Relaxed crystal structures

YbPtGe (Pnma), relaxed in r2SCAN:
{"group": "Pnma", "cell": {"a": 7.008, "b": 4.374, "c": 7.48}, "sites": [["Yb", "4c", 0.0051, 0.25, 0.2027], ["Pt", "4c", 0.2964, 0.25, 0.9129], ["Ge", "4c", 0.1885, 0.25, 0.5858]]}

TaRhGe (Pnma), relaxed in PBE:
{"group": "Pnma", "cell": {"a": 6.457, "b": 3.865, "c": 7.477}, "sites": [["Ta", "4c", 0.0284, 0.25, 0.1789], ["Rh", "4c", 0.144, 0.25, 0.5626], ["Ge", "4c", 0.2588, 0.25, 0.8762]]}

VIrGe (Pnma), relaxed in r2SCAN:
{"group": "Pnma", "cell": {"a": 6.186, "b": 4, "c": 7.235}, "sites": [["V", "4c", 0.0256, 0.25, 0.1801], ["Ir", "4c", 0.1607, 0.25, 0.5521], ["Ge", "4c", 0.2664, 0.25, 0.8723]]}

TaOsGe (Pnma), relaxed in r2SCAN:
{"group": "Pnma", "cell": {"a": 6.271, "b": 4.018, "c": 7.38}, "sites": [["Ta", "4c", 0.021, 0.25, 0.1854], ["Os", "4c", 0.1567, 0.25, 0.5573], ["Ge", "4c", 0.2665, 0.25, 0.8764]]}

MoRuGe (Pnma), relaxed in r2SCAN:
{"group": "Pnma", "cell": {"a": 6.09, "b": 4.023, "c": 7.252}, "sites": [["Mo", "4c", 0.0203, 0.25, 0.1899], ["Ru", "4c", 0.1503, 0.25, 0.5584], ["Ge", "4c", 0.2547, 0.25, 0.8823]]}

MoRuGe (Pnma), no spin, relaxed in r2SCAN:
{"group": "Pnma", "cell": {"a": 6.077, "b": 4.033, "c": 7.203}, "sites": [["Mo", "4c", 0.0182, 0.25, 0.195], ["Ru", "4c", 0.1433, 0.25, 0.5612], ["Ge", "4c", 0.2463, 0.25, 0.8877]]}
